Relaxed structures from a DFT study of N on O's site in amorphous In-Zn oxide (In:Zn = 1:3)

They can include metastable forms and reference structures, such as a clean host or a free molecule. Learned potentials proposed many of the starting structures, and made any amorphous part.

A periodic cell (In18NO80Zn54, charge +1), relaxed in r2SCAN:
153
Lattice="12.2725 0 0 0 12.2725 0 0 0 12.2725" pbc="T T T"
Zn 2.014 0.492 0.074
O 6.884 1.818 0.146
O 0.257 9.05 0.139
O 9.827 6.418 0.186
Zn 2.334 9.251 0.227
In 8.932 1.543 0.406
Zn 3.16 3.06 0.438
O 12.16 12.044 0.372
O 4.669 6.759 0.504
Zn 5.407 4.957 0.706
Zn 8.997 8.121 0.741
O 9.38 10.102 0.657
In 10.431 4.509 0.812
O 10.77 2.432 0.896
O 0.261 4.471 1.222
O 1.965 7.293 1.171
O 7.284 5.223 1.269
Zn 5.203 11.032 1.342
O 3.907 9.543 1.446
O 2.002 1.83 1.511
Zn 5.713 2.177 1.666
O 4.464 3.672 1.804
Zn 0.224 2.553 1.97
Zn 12.148 8.607 1.959
O 8.878 0.404 2.136
O 7.005 10.627 2.191
O 5.029 0.429 2.331
Zn 1.06 5.872 2.254
Zn 0.221 11.755 2.299
Zn 7.148 6.701 2.41
In 3.779 7.412 2.351
Zn 9.494 10.735 2.501
O 8.568 8.073 2.678
O 9.968 4.682 2.848
Zn 7.066 0.251 2.938
Zn 3.201 0.991 2.861
Zn 8.019 4.164 2.882
O 11.459 10.176 2.924
O 11.86 1.116 3.115
O 7.102 2.526 3.089
O 2.721 5.753 3.25
O 12.002 7.108 3.157
Zn 3.333 10.203 3.193
O 2.077 11.643 3.186
O 5.692 7.471 3.396
Zn 9.962 0.956 3.641
In 6.771 9.28 3.699
In 9.898 6.734 3.757
In 3.722 4.149 3.874
O 2.758 8.457 3.926
O 7.931 5.747 4.102
O 3.903 2.113 4.328
Zn 10.961 3.949 4.379
Zn 1.071 7.791 4.538
O 4.878 10.042 4.505
O 9.478 11.393 4.454
O 0.552 3.461 4.601
O 6.736 0.333 4.886
Zn 0.014 1.657 4.939
O 5.485 4.53 4.917
In 6.228 2.493 5.005
O 10.241 2.223 5.089
Zn 6.26 6.312 5.117
Zn 1.69 11.331 5.083
O 10.311 8.226 5.236
In 11.082 10.302 5.235
Zn 5.051 11.818 5.214
Zn 3.832 8.543 5.499
O 0.783 9.581 5.535
O 10.384 5.358 5.635
O 7.528 9.528 5.644
O 0.058 12.194 5.71
Zn 8.467 4.913 5.88
Zn 8.099 11.487 5.859
Zn 1.112 4.7 5.996
O 3.285 12.153 5.964
O 2.994 4.187 6.061
O 1.002 6.651 6.104
Zn 11.453 7.025 6.323
In 3.284 2.099 6.37
O 7.74 3.194 6.351
O 5.077 7.339 6.375
O 7.74 6.518 6.681
Zn 4.133 5.539 6.842
O 5.312 1.861 6.897
In 8.922 8.35 6.873
Zn 6.043 9.073 6.868
In 9.497 2.104 7.01
O 3.334 9.222 7.328
Zn 1.304 9.328 7.362
O 10.183 10.105 7.351
O 8.38 0.33 7.501
O 5.764 10.984 7.511
Zn 0.435 0.269 7.567
O 0.178 4.562 7.822
Zn 10.536 5.154 7.841
O 1.917 1.741 7.875
Zn 6.496 3.167 7.923
In 3.629 11.277 7.853
O 10.392 7.114 7.98
Zn 6.367 0.551 8.056
O 5.586 4.82 8.092
O 11.163 1.308 8.183
O 1.556 11.116 8.256
O 9.457 3.701 8.394
O 7.363 8.602 8.402
O 2.991 6.144 8.46
Zn 1.009 6.242 8.531
In 6.92 6.444 8.589
O 0.67 8.238 8.777
Zn 11.155 9.118 8.778
In 0.482 2.812 8.966
In 3.631 8.068 9.082
In 9.697 11.921 9.085
Zn 6.521 10.287 9.293
O 4.276 0.193 9.409
O 6.652 1.922 9.465
In 4.32 4.994 9.799
O 5.276 6.912 9.836
O 11.459 10.979 9.82
Zn 3.019 1.634 9.93
O 2.638 3.703 9.991
O 4.91 9.498 10.03
Zn 9.861 3.011 10.11
O 8.391 6.408 10.063
O 8.199 10.753 10.108
Zn 1.069 11.472 10.105
Zn 8.426 8.619 10.186
O 12.239 6.142 10.419
Zn 10.357 6.639 10.446
O 1.136 1.155 10.491
O 10.345 8.626 10.527
O 11.725 3.32 10.689
O 9.797 1.064 10.784
Zn 0.598 7.939 10.805
Zn 7.095 3.123 10.917
O 2.588 8.009 10.894
Zn 4.157 11.034 10.901
Zn 5.629 0.968 11.094
O 5.827 4.495 11.138
N 2.563 4.404 11.414
Zn 0.62 4.666 11.519
Zn 5.564 7.969 11.473
O 2.366 11.011 11.534
Zn 11.692 1.426 11.595
O 8.853 3.727 11.645
O 3.849 1.501 11.74
Zn 7.981 5.597 11.75
In 11.066 10.401 11.786
O 5.875 11.408 11.822
Zn 2.849 6.375 11.932
O 7.36 8.506 11.891
Zn 7.583 10.516 12.134

A periodic cell (In18NO80Zn54, charge +1), relaxed in HSE06:
153
Lattice="12.2725 0 0 0 12.2725 0 0 0 12.2725" pbc="T T T"
Zn 2.011 0.486 0.056
O 0.25 9.051 0.141
O 6.901 1.817 0.157
O 9.819 6.408 0.189
Zn 2.346 9.244 0.223
In 8.943 1.554 0.417
Zn 3.17 3.048 0.442
O 12.163 12.044 0.36
O 4.676 6.765 0.512
O 9.38 10.12 0.628
Zn 5.409 4.96 0.707
Zn 8.988 8.135 0.727
In 10.429 4.518 0.833
O 10.772 2.448 0.875
O 0.25 4.485 1.213
O 1.977 7.307 1.172
O 7.279 5.232 1.281
Zn 5.256 11.02 1.358
O 2 1.817 1.502
O 3.928 9.545 1.452
Zn 5.728 2.167 1.687
O 4.48 3.659 1.798
Zn 0.227 2.552 1.952
Zn 12.128 8.623 1.964
O 8.877 0.417 2.135
Zn 1.067 5.885 2.247
O 5.039 0.417 2.345
In 3.78 7.413 2.349
O 7.04 10.622 2.26
Zn 0.206 11.764 2.3
Zn 7.16 6.715 2.419
Zn 9.442 10.729 2.493
O 8.59 8.063 2.663
Zn 3.201 0.983 2.858
Zn 7.999 4.179 2.888
O 9.962 4.684 2.856
O 11.434 10.187 2.917
Zn 7.075 0.255 2.969
O 11.849 1.13 3.106
O 7.11 2.522 3.112
O 11.998 7.112 3.15
O 2.751 5.73 3.208
Zn 3.328 10.191 3.187
O 2.075 11.633 3.188
O 5.692 7.479 3.395
Zn 9.965 0.939 3.654
In 9.897 6.731 3.749
In 6.744 9.274 3.729
In 3.747 4.146 3.866
O 2.757 8.445 3.922
O 7.936 5.762 4.109
O 3.88 2.12 4.327
Zn 10.946 3.945 4.398
Zn 1.062 7.797 4.537
O 4.865 10.042 4.523
O 9.477 11.389 4.465
O 0.536 3.469 4.62
O 6.736 0.339 4.915
Zn 12.266 1.662 4.931
O 5.51 4.51 4.882
In 6.242 2.491 5.018
O 10.225 2.216 5.104
Zn 6.246 6.303 5.115
Zn 1.679 11.34 5.081
O 10.303 8.214 5.22
In 11.073 10.29 5.226
Zn 5.052 11.816 5.23
Zn 3.816 8.548 5.503
O 0.77 9.583 5.535
O 10.372 5.353 5.648
O 7.527 9.516 5.647
O 0.047 12.193 5.699
Zn 8.454 4.921 5.884
Zn 8.108 11.481 5.873
Zn 1.126 4.703 6
O 3.28 12.16 5.973
O 3.016 4.198 6.051
O 0.994 6.655 6.096
Zn 11.444 7.019 6.316
In 3.287 2.113 6.36
O 7.74 3.194 6.365
O 5.062 7.338 6.363
O 7.724 6.522 6.688
O 5.304 1.873 6.891
Zn 4.112 5.56 6.872
In 8.923 8.334 6.859
Zn 6.046 9.061 6.867
In 9.492 2.102 7.017
O 3.338 9.221 7.35
O 10.182 10.074 7.322
Zn 1.307 9.327 7.364
Zn 0.434 0.267 7.548
O 8.392 0.335 7.52
O 5.756 10.985 7.51
O 1.906 1.764 7.844
O 0.193 4.561 7.831
Zn 10.548 5.141 7.827
In 3.619 11.279 7.846
Zn 6.482 3.172 7.924
O 10.382 7.106 7.969
Zn 6.355 0.56 8.054
O 5.59 4.834 8.099
O 11.161 1.304 8.182
O 1.554 11.12 8.248
O 9.477 3.687 8.393
O 7.365 8.594 8.392
O 2.994 6.154 8.485
Zn 1.006 6.244 8.556
In 6.926 6.446 8.594
O 0.654 8.245 8.776
Zn 11.134 9.11 8.774
In 0.464 2.795 8.937
In 3.634 8.071 9.096
In 9.693 11.943 9.106
Zn 6.511 10.266 9.272
O 4.261 0.183 9.395
O 6.631 1.929 9.471
In 4.345 5.005 9.804
O 5.281 6.919 9.827
O 11.439 10.987 9.827
Zn 3.02 1.638 9.931
O 2.687 3.723 10.023
O 4.906 9.494 10.039
Zn 9.871 3.023 10.124
O 8.389 6.403 10.057
O 8.194 10.756 10.071
Zn 1.065 11.468 10.096
Zn 8.43 8.599 10.167
O 12.243 6.14 10.432
O 1.141 1.151 10.47
Zn 10.361 6.645 10.473
O 10.342 8.627 10.528
O 11.746 3.305 10.662
O 9.782 1.068 10.795
Zn 0.6 7.941 10.805
Zn 7.092 3.117 10.932
O 2.588 8 10.89
Zn 4.163 11.045 10.896
Zn 5.636 0.966 11.112
O 5.851 4.518 11.135
N 2.58 4.394 11.405
Zn 0.629 4.647 11.512
Zn 5.56 7.974 11.474
O 2.367 11 11.524
Zn 11.689 1.419 11.575
O 3.85 1.488 11.733
O 8.857 3.729 11.652
Zn 7.983 5.588 11.752
In 11.076 10.401 11.787
O 5.884 11.405 11.829
Zn 2.858 6.372 11.943
O 7.363 8.511 11.869
Zn 7.608 10.523 12.051

A periodic cell (In18NO80Zn54, net moment 1 μB), relaxed in r2SCAN:
153
Lattice="12.2725 0 0 0 12.2725 0 0 0 12.2725" pbc="T T T"
Zn 2.016 0.508 0.046
O 0.223 9.115 0.12
O 6.964 1.818 0.232
O 9.841 6.437 0.162
Zn 2.309 9.344 0.244
Zn 3.188 3.108 0.354
O 12.226 12.122 0.35
In 9.044 1.591 0.452
Zn 5.373 4.959 0.63
O 4.673 6.795 0.556
O 9.377 10.15 0.634
Zn 9.044 8.152 0.719
In 10.494 4.558 0.806
O 10.907 2.493 0.852
O 0.308 4.565 1.165
O 7.242 5.24 1.254
O 1.931 7.478 1.263
O 1.996 1.905 1.432
Zn 5.224 11.091 1.43
O 3.905 9.613 1.466
Zn 5.712 2.129 1.722
O 4.471 3.638 1.767
Zn 12.177 8.643 1.95
Zn 0.272 2.684 2.088
O 9.043 0.469 2.19
Zn 1.067 5.931 2.27
O 7.058 10.732 2.258
Zn 0.175 11.835 2.312
Zn 7.136 6.738 2.393
In 3.796 7.482 2.386
O 4.935 0.421 2.503
Zn 9.455 10.739 2.5
O 8.571 8.094 2.647
O 9.915 4.693 2.81
Zn 3.077 1.091 2.869
Zn 7.959 4.183 2.876
O 11.431 10.216 2.897
Zn 7.269 0.342 3.029
O 7.102 2.507 3.126
O 11.971 1.202 3.216
O 2.774 5.766 3.151
O 11.969 7.14 3.154
Zn 3.237 10.226 3.196
O 2.024 11.689 3.188
O 5.705 7.519 3.412
In 9.869 6.743 3.744
In 6.734 9.344 3.723
Zn 10.119 0.879 3.79
In 3.71 4.156 3.855
O 2.735 8.477 3.957
O 7.91 5.773 4.1
O 3.839 2.132 4.392
O 0.523 3.631 4.352
Zn 10.892 3.95 4.351
Zn 1.021 7.846 4.545
O 4.831 10.108 4.477
O 9.365 11.364 4.472
Zn 4.833 12.052 4.747
O 5.517 4.518 4.814
O 6.668 0.355 4.894
In 6.174 2.496 5.048
Zn 0.114 1.794 5.103
Zn 6.222 6.306 5.128
Zn 1.569 11.421 5.098
O 10.284 2.249 5.17
In 10.998 10.267 5.238
O 10.257 8.202 5.26
Zn 3.817 8.614 5.515
O 0.742 9.588 5.535
O 10.33 5.35 5.63
O 12.096 12.103 5.607
O 7.494 9.472 5.667
Zn 1.065 4.733 5.885
Zn 8.415 4.903 5.888
Zn 7.954 11.451 5.898
O 3.229 12.2 5.896
O 2.972 4.296 5.971
O 0.96 6.684 6.089
Zn 11.406 6.999 6.338
O 7.677 3.194 6.394
O 5.021 7.336 6.363
In 3.214 2.241 6.537
O 7.667 6.477 6.726
O 1.177 1.897 6.909
O 5.244 1.856 6.94
Zn 4.031 5.601 6.898
In 8.875 8.286 6.919
Zn 6.018 9.021 6.892
In 9.398 2.058 7.032
O 3.301 9.188 7.38
Zn 1.279 9.357 7.358
O 10.103 10.059 7.382
Zn 0.174 0.18 7.475
O 8.248 0.295 7.514
O 5.78 10.889 7.552
In 3.656 11.261 7.702
O 0.178 4.596 7.76
Zn 10.527 5.065 7.806
Zn 6.41 3.142 7.987
O 10.359 7.038 8.012
Zn 6.277 0.513 8.085
O 5.491 4.797 8.091
O 1.541 11.217 8.129
O 10.939 1.142 8.206
O 9.429 3.662 8.42
O 7.323 8.531 8.448
O 2.897 6.132 8.508
Zn 0.929 6.289 8.493
In 6.826 6.372 8.65
In 0.752 2.825 8.798
O 2.952 3.107 8.832
O 0.624 8.279 8.775
Zn 11.123 9.153 8.795
In 3.621 8.025 9.142
In 9.641 11.907 9.095
Zn 6.505 10.247 9.293
O 4.329 0.059 9.351
O 6.642 1.889 9.524
In 4.12 4.768 9.781
O 11.481 10.981 9.812
Zn 3.236 1.563 9.93
O 5.176 6.782 9.903
Zn 1.112 11.481 10.006
Zn 9.989 2.962 10.089
O 8.348 6.376 10.08
O 4.952 9.409 10.119
O 8.169 10.744 10.122
Zn 8.402 8.584 10.198
O 1.263 1.167 10.292
O 12.234 6.151 10.419
Zn 10.34 6.634 10.353
O 11.903 3.287 10.534
O 10.318 8.624 10.528
O 9.857 1.04 10.844
Zn 0.541 7.969 10.809
O 2.526 8.092 10.922
Zn 4.198 10.992 10.893
Zn 7.15 3.135 10.956
O 5.73 4.354 11.103
Zn 5.734 0.973 11.162
Zn 11.805 1.485 11.526
Zn 0.718 4.66 11.456
N 2.689 4.655 11.516
Zn 5.585 7.921 11.466
O 2.383 11.054 11.482
O 8.931 3.718 11.626
O 3.912 1.504 11.751
Zn 8.041 5.595 11.791
In 11.069 10.492 11.784
O 7.366 8.503 11.918
O 5.862 11.425 11.891
Zn 2.829 6.531 12.021
Zn 7.574 10.521 12.119

A periodic cell (In18NO80Zn54, net moment 1 μB), relaxed in HSE06:
153
Lattice="12.2725 0 0 0 12.2725 0 0 0 12.2725" pbc="T T T"
Zn 2.011 0.505 0.012
O 9.848 6.416 0.15
O 0.217 9.117 0.131
O 6.977 1.815 0.246
Zn 2.315 9.338 0.234
O 12.225 12.123 0.342
Zn 3.214 3.078 0.358
In 9.048 1.588 0.453
O 4.679 6.8 0.56
O 9.383 10.163 0.613
Zn 5.384 4.965 0.65
Zn 9.058 8.154 0.696
O 10.893 2.503 0.832
In 10.48 4.557 0.827
O 0.288 4.57 1.173
O 7.247 5.258 1.265
O 1.948 7.476 1.252
O 1.992 1.891 1.415
Zn 5.257 11.079 1.435
O 3.916 9.611 1.469
Zn 5.724 2.124 1.746
O 4.486 3.631 1.771
Zn 0.264 2.662 2.05
Zn 12.145 8.661 1.96
O 9.04 0.471 2.186
Zn 1.074 5.944 2.259
O 7.073 10.717 2.312
Zn 0.166 11.843 2.312
Zn 7.165 6.765 2.402
In 3.794 7.477 2.38
O 4.938 0.404 2.516
Zn 9.425 10.728 2.498
O 8.624 8.076 2.622
Zn 3.069 1.077 2.849
O 9.912 4.695 2.821
Zn 7.942 4.2 2.881
O 11.409 10.232 2.899
Zn 7.283 0.34 3.053
O 7.11 2.507 3.145
O 2.794 5.749 3.124
O 11.97 7.146 3.147
O 11.96 1.212 3.209
Zn 3.228 10.209 3.187
O 2.02 11.677 3.186
O 5.707 7.53 3.401
In 9.876 6.74 3.746
Zn 10.118 0.871 3.795
In 3.734 4.159 3.847
In 6.685 9.351 3.755
O 2.73 8.46 3.95
O 7.915 5.786 4.108
O 3.817 2.138 4.365
O 0.507 3.624 4.406
Zn 10.882 3.945 4.368
Zn 1.01 7.852 4.547
O 4.805 10.11 4.495
O 9.368 11.369 4.486
Zn 4.831 12.059 4.726
O 5.531 4.504 4.8
O 6.663 0.365 4.909
Zn 0.088 1.799 5.111
In 6.193 2.499 5.058
Zn 6.217 6.304 5.123
Zn 1.56 11.423 5.092
O 10.259 2.242 5.182
In 10.991 10.273 5.245
O 10.258 8.198 5.251
Zn 3.794 8.602 5.518
O 0.726 9.596 5.534
O 10.323 5.348 5.639
O 12.1 12.116 5.608
O 7.493 9.463 5.662
Zn 1.084 4.742 5.902
Zn 8.409 4.911 5.898
Zn 7.955 11.449 5.907
O 3.228 12.207 5.892
O 2.993 4.287 5.969
O 0.955 6.693 6.088
Zn 11.399 6.999 6.341
O 7.673 3.195 6.407
O 5.011 7.335 6.352
In 3.207 2.221 6.468
O 7.656 6.484 6.729
O 5.221 1.871 6.925
Zn 4.029 5.593 6.925
In 8.879 8.272 6.904
Zn 6.023 9.01 6.888
O 1.206 1.907 6.964
In 9.384 2.046 7.038
O 3.299 9.187 7.39
Zn 1.279 9.363 7.359
O 10.098 10.035 7.359
Zn 0.174 0.203 7.478
O 8.226 0.297 7.524
O 5.764 10.88 7.543
In 3.648 11.257 7.684
O 0.205 4.611 7.777
Zn 10.551 5.048 7.794
Zn 6.387 3.141 7.986
O 10.348 7.025 8.007
Zn 6.252 0.517 8.077
O 5.505 4.811 8.107
O 1.541 11.22 8.118
O 10.896 1.097 8.191
O 9.452 3.647 8.409
O 7.329 8.525 8.435
O 2.91 6.147 8.527
Zn 0.937 6.307 8.513
In 6.834 6.377 8.649
In 0.823 2.874 8.823
O 0.6 8.293 8.769
Zn 11.101 9.157 8.8
O 2.971 3.166 8.924
In 3.632 8.033 9.145
In 9.629 11.915 9.104
O 4.321 0.049 9.322
Zn 6.499 10.23 9.269
O 6.616 1.893 9.529
In 4.148 4.795 9.799
O 11.465 10.983 9.825
Zn 3.255 1.559 9.926
O 5.186 6.794 9.896
Zn 1.109 11.478 9.993
Zn 9.998 2.969 10.091
O 8.341 6.371 10.072
O 4.952 9.409 10.118
O 8.166 10.742 10.09
Zn 8.405 8.564 10.18
O 1.275 1.162 10.29
O 12.24 6.158 10.424
Zn 10.343 6.636 10.354
O 11.919 3.28 10.517
O 10.315 8.621 10.534
O 9.842 1.04 10.849
Zn 0.536 7.981 10.806
O 2.521 8.097 10.899
Zn 4.204 11.004 10.88
Zn 7.138 3.129 10.968
O 5.732 4.367 11.117
Zn 5.751 0.965 11.181
Zn 11.794 1.474 11.497
N 2.678 4.647 11.537
Zn 0.693 4.667 11.473
Zn 5.588 7.928 11.468
O 2.386 11.041 11.467
O 8.926 3.715 11.623
O 3.925 1.476 11.748
Zn 8.052 5.586 11.789
In 11.08 10.496 11.79
O 7.377 8.499 11.902
O 5.875 11.412 11.893
Zn 2.85 6.554 12.01
Zn 7.596 10.513 12.06

A periodic cell (In18NO80Zn54, charge -1), relaxed in r2SCAN:
153
Lattice="12.2725 0 0 0 12.2725 0 0 0 12.2725" pbc="T T T"
Zn 2.052 0.545 0.039
O 0.218 9.1 0.094
O 6.972 1.813 0.234
O 9.81 6.432 0.156
Zn 2.322 9.334 0.241
O 12.222 12.114 0.342
Zn 3.148 3.19 0.39
In 9.058 1.598 0.45
Zn 5.353 4.957 0.628
O 4.711 6.822 0.614
O 9.371 10.141 0.628
Zn 9.016 8.142 0.713
O 10.924 2.492 0.846
In 10.521 4.565 0.77
O 0.327 4.571 1.123
O 7.24 5.228 1.271
O 1.918 7.532 1.323
Zn 5.232 11.09 1.439
O 2.01 1.912 1.453
O 3.912 9.625 1.48
Zn 5.722 2.135 1.725
O 4.507 3.64 1.808
Zn 12.237 8.623 1.939
Zn 0.283 2.701 2.093
O 9.049 0.461 2.181
Zn 1.074 5.912 2.261
O 7.063 10.728 2.262
Zn 0.187 11.832 2.297
Zn 7.11 6.727 2.395
In 3.802 7.495 2.413
O 4.952 0.423 2.506
Zn 9.471 10.731 2.489
O 8.551 8.088 2.643
O 9.923 4.691 2.783
Zn 3.097 1.096 2.876
Zn 7.968 4.179 2.861
O 11.451 10.2 2.881
Zn 7.27 0.339 3.023
O 7.126 2.496 3.137
O 11.972 1.196 3.207
O 2.779 5.767 3.153
O 11.967 7.124 3.153
Zn 3.247 10.235 3.209
O 2.031 11.695 3.196
O 5.71 7.519 3.449
In 9.865 6.736 3.721
In 6.746 9.341 3.729
Zn 10.122 0.867 3.782
In 3.736 4.156 3.852
O 2.743 8.488 3.983
O 7.917 5.764 4.104
O 0.512 3.638 4.31
Zn 10.879 3.945 4.333
O 3.856 2.126 4.408
Zn 1.025 7.839 4.533
O 4.841 10.113 4.486
O 9.368 11.348 4.459
O 5.528 4.515 4.839
Zn 4.838 12.054 4.78
O 6.679 0.343 4.893
In 6.18 2.488 5.048
Zn 0.112 1.792 5.086
Zn 6.228 6.304 5.144
Zn 1.564 11.42 5.101
O 10.276 2.242 5.16
O 10.239 8.193 5.246
In 10.997 10.248 5.23
Zn 3.823 8.622 5.538
O 0.74 9.578 5.537
O 10.327 5.336 5.623
O 12.08 12.084 5.596
O 7.497 9.467 5.676
O 2.966 4.301 5.945
Zn 1.061 4.728 5.856
Zn 8.416 4.896 5.89
Zn 7.963 11.442 5.896
O 3.224 12.192 5.908
O 0.951 6.676 6.071
Zn 11.398 6.987 6.31
O 7.671 3.191 6.406
O 5.023 7.338 6.375
In 3.211 2.251 6.557
O 7.659 6.459 6.745
O 5.257 1.833 6.93
O 1.144 1.891 6.861
Zn 4.011 5.598 6.906
In 8.871 8.271 6.925
Zn 6.016 9.019 6.902
In 9.396 2.056 7.028
O 3.297 9.199 7.393
Zn 1.276 9.362 7.361
O 10.104 10.044 7.379
Zn 0.167 0.176 7.46
O 8.25 0.288 7.509
O 5.774 10.889 7.555
O 0.182 4.589 7.739
In 3.651 11.269 7.723
Zn 10.535 5.068 7.815
Zn 6.376 3.141 7.987
O 10.368 7.041 7.992
Zn 6.285 0.507 8.085
O 5.447 4.786 8.118
O 1.532 11.224 8.137
O 10.928 1.126 8.196
O 9.434 3.661 8.411
O 7.312 8.526 8.448
O 2.881 6.154 8.471
Zn 0.922 6.284 8.484
O 2.963 3.028 8.706
In 6.796 6.356 8.666
In 0.769 2.817 8.774
O 0.639 8.282 8.784
Zn 11.127 9.135 8.798
In 9.641 11.897 9.094
In 3.588 8.024 9.163
Zn 6.488 10.24 9.301
O 4.328 0.062 9.369
O 6.63 1.887 9.525
In 4.07 4.779 9.82
O 11.481 10.975 9.809
Zn 3.251 1.599 9.943
O 5.156 6.803 9.898
Zn 1.108 11.487 10.021
Zn 9.988 2.954 10.08
O 8.341 6.377 10.072
O 4.931 9.418 10.123
O 8.155 10.751 10.116
Zn 8.381 8.568 10.194
O 1.276 1.168 10.304
O 12.201 6.141 10.393
Zn 10.322 6.634 10.381
O 11.895 3.269 10.497
O 10.292 8.628 10.517
O 9.855 1.031 10.841
Zn 0.566 7.927 10.818
Zn 4.193 11 10.905
Zn 7.146 3.119 10.957
O 2.538 8.05 10.967
O 5.852 4.471 11.086
Zn 5.721 0.974 11.174
Zn 0.795 4.633 11.353
Zn 11.814 1.485 11.521
N 2.727 4.656 11.468
Zn 5.556 7.919 11.478
O 2.382 11.062 11.501
O 8.944 3.707 11.626
O 3.918 1.546 11.761
Zn 7.983 5.559 11.768
In 11.067 10.477 11.78
O 7.348 8.511 11.909
O 5.862 11.427 11.898
Zn 2.822 6.464 12.12
Zn 7.574 10.522 12.109

A periodic cell (In18NO80Zn54, charge -1), relaxed in HSE06:
153
Lattice="12.2725 0 0 0 12.2725 0 0 0 12.2725" pbc="T T T"
Zn 2.054 0.547 0.01
O 9.813 6.415 0.149
O 0.215 9.1 0.1
O 6.985 1.814 0.246
Zn 2.332 9.327 0.234
O 12.224 12.115 0.336
Zn 3.168 3.18 0.382
In 9.063 1.599 0.456
Zn 5.359 4.967 0.632
O 4.717 6.833 0.621
O 9.376 10.157 0.609
Zn 9.026 8.147 0.694
O 10.915 2.502 0.831
In 10.514 4.566 0.789
O 0.313 4.575 1.121
O 7.238 5.246 1.279
O 1.93 7.53 1.317
O 2.013 1.905 1.438
Zn 5.262 11.084 1.447
O 3.922 9.627 1.488
Zn 5.732 2.135 1.744
O 4.516 3.637 1.805
Zn 12.216 8.633 1.943
Zn 0.281 2.684 2.064
O 9.047 0.468 2.182
Zn 1.08 5.918 2.254
O 7.075 10.716 2.313
Zn 0.183 11.839 2.301
Zn 7.13 6.752 2.401
In 3.798 7.492 2.41
O 4.955 0.417 2.514
Zn 9.446 10.724 2.486
O 8.591 8.073 2.621
O 9.917 4.696 2.79
Zn 3.094 1.092 2.868
Zn 7.948 4.198 2.865
O 11.437 10.21 2.878
Zn 7.281 0.339 3.047
O 2.799 5.75 3.129
O 11.967 7.127 3.147
O 11.968 1.205 3.205
O 7.127 2.501 3.155
Zn 3.241 10.224 3.206
O 2.032 11.69 3.201
O 5.71 7.533 3.44
In 9.867 6.734 3.718
Zn 10.13 0.855 3.793
In 6.702 9.351 3.759
In 3.753 4.157 3.85
O 2.74 8.475 3.977
O 7.92 5.779 4.111
O 0.494 3.641 4.341
Zn 10.865 3.94 4.346
O 3.842 2.135 4.403
Zn 1.016 7.845 4.537
O 4.82 10.119 4.507
O 9.373 11.348 4.471
O 5.538 4.506 4.827
Zn 4.835 12.064 4.784
O 6.676 0.352 4.909
Zn 0.095 1.803 5.094
In 6.189 2.491 5.058
Zn 6.22 6.306 5.139
Zn 1.556 11.426 5.101
O 10.259 2.236 5.173
O 10.236 8.186 5.234
In 10.992 10.246 5.235
Zn 3.801 8.617 5.543
O 0.728 9.583 5.539
O 10.317 5.331 5.632
O 12.076 12.088 5.592
O 7.498 9.458 5.672
O 2.981 4.303 5.941
Zn 1.073 4.736 5.864
Zn 8.405 4.904 5.897
Zn 7.969 11.44 5.903
O 3.22 12.199 5.918
O 0.942 6.683 6.07
Zn 11.386 6.983 6.306
O 7.668 3.19 6.416
O 5.014 7.341 6.364
In 3.207 2.259 6.544
O 7.644 6.464 6.751
O 5.245 1.844 6.919
O 1.151 1.899 6.883
Zn 4.008 5.598 6.928
In 8.875 8.255 6.912
Zn 6.025 9.008 6.899
In 9.384 2.047 7.034
O 3.294 9.195 7.409
Zn 1.276 9.367 7.366
O 10.104 10.014 7.354
Zn 0.159 0.187 7.456
O 8.24 0.288 7.52
O 5.761 10.88 7.548
O 0.202 4.596 7.75
In 3.643 11.26 7.712
Zn 10.553 5.051 7.801
Zn 6.359 3.139 7.988
O 10.358 7.028 7.984
Zn 6.269 0.51 8.076
O 5.451 4.794 8.138
O 1.529 11.227 8.131
O 10.895 1.094 8.188
O 9.454 3.645 8.404
O 7.319 8.519 8.437
O 2.888 6.165 8.486
Zn 0.924 6.297 8.497
O 2.98 3.031 8.704
In 6.8 6.357 8.669
In 0.814 2.843 8.779
O 0.617 8.293 8.782
Zn 11.104 9.136 8.803
In 9.63 11.914 9.113
In 3.596 8.025 9.17
O 4.324 0.045 9.346
Zn 6.483 10.223 9.278
O 6.611 1.887 9.531
In 4.08 4.793 9.833
O 11.461 10.979 9.824
Zn 3.262 1.586 9.925
O 5.163 6.811 9.892
Zn 1.103 11.485 10.012
Zn 10.002 2.963 10.085
O 8.336 6.37 10.064
O 4.931 9.415 10.124
O 8.151 10.754 10.086
Zn 8.384 8.547 10.177
O 1.286 1.164 10.297
O 12.209 6.143 10.399
Zn 10.327 6.635 10.392
O 11.918 3.259 10.477
O 10.288 8.623 10.525
Zn 0.568 7.934 10.814
O 9.843 1.035 10.85
Zn 4.2 11.007 10.895
Zn 7.14 3.114 10.966
O 2.539 8.049 10.957
O 5.86 4.481 11.089
Zn 5.733 0.97 11.191
Zn 0.796 4.637 11.364
Zn 11.807 1.477 11.501
N 2.737 4.656 11.463
Zn 5.558 7.924 11.478
O 2.386 11.052 11.49
O 8.945 3.705 11.626
O 3.923 1.536 11.744
Zn 7.991 5.549 11.768
In 11.079 10.48 11.789
O 7.357 8.509 11.892
O 5.871 11.42 11.903
Zn 2.841 6.469 12.117
Zn 7.592 10.517 12.053
